Relaxed crystal structures

Li4Ni(PO4)2 (P21/c), relaxed in r2SCAN+U:
{"group": "P2_1/c", "cell": {"a": 8.046, "b": 10.143, "c": 8.205, "beta": 106.75}, "sites": [["Li", "4e", 0.0173, 0.0758, 0.2638], ["Li", "4e", 0.0945, 0.1618, 0.5949], ["Li", "4e", 0.157, 0.6612, 0.6605], ["Li", "4e", 0.3455, 0.16, 0.3517], ["Ni", "4e", 0.3915, 0.6491, 0.3879], ["P", "4e", 0.2122, 0.0913, 0.9764], ["P", "4e", 0.2766, 0.5878, 0.036], ["O", "4e", 0.0624, 0.1043, 0.8101], ["O", "4e", 0.1352, 0.6506, 0.1065], ["O", "4e", 0.1599, 0.1533, 0.1256], ["O", "4e", 0.2207, 0.052, 0.4731], ["O", "4e", 0.2489, 0.5577, 0.5114], ["O", "4e", 0.3024, 0.6713, 0.8888], ["O", "4e", 0.3732, 0.1611, 0.9502], ["O", "4e", 0.4486, 0.5895, 0.1823]]}

Li4NiSb2O8 (P21/c), relaxed in r2SCAN+U:
{"group": "P2_1/c", "cell": {"a": 8.517, "b": 10.893, "c": 8.598, "beta": 106.49}, "sites": [["Li", "4e", 0.0311, 0.0832, 0.2821], ["Li", "4e", 0.0845, 0.1648, 0.5937], ["Li", "4e", 0.1634, 0.6718, 0.6725], ["Li", "4e", 0.3408, 0.1734, 0.3422], ["Ni", "4e", 0.4038, 0.655, 0.4129], ["Sb", "4e", 0.2038, 0.0848, 0.9763], ["Sb", "4e", 0.2867, 0.5834, 0.043], ["O", "4e", 0.0281, 0.0906, 0.7839], ["O", "4e", 0.1131, 0.6571, 0.1042], ["O", "4e", 0.1495, 0.1656, 0.1462], ["O", "4e", 0.2291, 0.0783, 0.4786], ["O", "4e", 0.2423, 0.5847, 0.5132], ["O", "4e", 0.3314, 0.6751, 0.8755], ["O", "4e", 0.3819, 0.1601, 0.926], ["O", "4e", 0.4752, 0.6046, 0.222]]}

Na4NiSb2O8 (P21/c), relaxed in r2SCAN+U:
{"group": "P2_1/c", "cell": {"a": 9.246, "b": 11.801, "c": 9.41, "beta": 111.84}, "sites": [["Na", "4e", 0.0103, 0.0911, 0.2559], ["Na", "4e", 0.119, 0.1773, 0.6046], ["Na", "4e", 0.175, 0.645, 0.6742], ["Na", "4e", 0.3766, 0.147, 0.3709], ["Ni", "4e", 0.399, 0.6671, 0.4143], ["Sb", "4e", 0.2313, 0.0805, 0.9714], ["Sb", "4e", 0.2736, 0.5895, 0.0631], ["O", "4e", 0.0532, 0.1001, 0.7924], ["O", "4e", 0.1178, 0.6694, 0.1022], ["O", "4e", 0.1795, 0.1319, 0.1349], ["O", "4e", 0.2247, 0.056, 0.4823], ["O", "4e", 0.2564, 0.5797, 0.4831], ["O", "4e", 0.3472, 0.6719, 0.9302], ["O", "4e", 0.3872, 0.1654, 0.9358], ["O", "4e", 0.4478, 0.5907, 0.2514]]}

Na4Ni(PO4)2 (P21/c), relaxed in r2SCAN+U:
{"group": "P2_1/c", "cell": {"a": 8.863, "b": 10.442, "c": 9.064, "beta": 111.55}, "sites": [["Na", "4e", -0.0058, 0.1275, 0.2436], ["Na", "4e", 0.1052, 0.1628, 0.5868], ["Na", "4e", 0.1729, 0.6101, 0.6712], ["Na", "4e", 0.3744, 0.142, 0.3788], ["Ni", "4e", 0.3821, 0.6473, 0.3644], ["P", "4e", 0.2284, 0.0981, 0.9722], ["P", "4e", 0.2718, 0.5988, 0.0396], ["O", "4e", 0.0938, 0.1583, 0.8289], ["O", "4e", 0.1618, 0.6755, 0.1062], ["O", "4e", 0.1845, 0.1169, 0.1205], ["O", "4e", 0.1848, 0.0191, 0.4461], ["O", "4e", 0.2391, 0.5489, 0.4474], ["O", "4e", 0.3284, 0.6803, 0.9272], ["O", "4e", 0.3908, 0.1626, 0.9906], ["O", "4e", 0.4217, 0.5586, 0.1865]]}

Li4Ni(AsO4)2 (P21/c), relaxed in r2SCAN+U:
{"group": "P2_1/c", "cell": {"a": 8.292, "b": 10.437, "c": 8.412, "beta": 106.45}, "sites": [["Li", "4e", 0.025, 0.0781, 0.2728], ["Li", "4e", 0.0935, 0.1615, 0.5956], ["Li", "4e", 0.1578, 0.6669, 0.6653], ["Li", "4e", 0.3458, 0.1654, 0.3481], ["Ni", "4e", 0.3978, 0.6485, 0.4009], ["As", "4e", 0.208, 0.0885, 0.9766], ["As", "4e", 0.279, 0.5887, 0.0368], ["O", "4e", 0.0478, 0.0986, 0.7996], ["O", "4e", 0.1197, 0.6535, 0.0999], ["O", "4e", 0.1571, 0.1594, 0.1357], ["O", "4e", 0.2271, 0.0625, 0.4747], ["O", "4e", 0.2451, 0.5702, 0.5147], ["O", "4e", 0.3145, 0.675, 0.8803], ["O", "4e", 0.3773, 0.1597, 0.9395], ["O", "4e", 0.4563, 0.6005, 0.1985]]}

Li4Zn(AsO4)2 (P21/c), relaxed in r2SCAN+U:
{"group": "P2_1/c", "cell": {"a": 8.279, "b": 10.574, "c": 8.26, "beta": 104.4}, "sites": [["Li", "4e", 0.0265, 0.0769, 0.2767], ["Li", "4e", 0.094, 0.166, 0.5959], ["Li", "4e", 0.1597, 0.6649, 0.6635], ["Li", "4e", 0.3456, 0.1579, 0.3433], ["Zn", "4e", 0.4116, 0.6595, 0.4143], ["As", "4e", 0.2069, 0.0886, 0.9687], ["As", "4e", 0.2746, 0.589, 0.0383], ["O", "4e", 0.0455, 0.096, 0.7971], ["O", "4e", 0.1125, 0.6589, 0.0938], ["O", "4e", 0.1577, 0.156, 0.135], ["O", "4e", 0.2257, 0.0608, 0.4779], ["O", "4e", 0.2515, 0.5665, 0.5071], ["O", "4e", 0.3185, 0.67, 0.8777], ["O", "4e", 0.3703, 0.1668, 0.9266], ["O", "4e", 0.446, 0.6011, 0.2013]]}
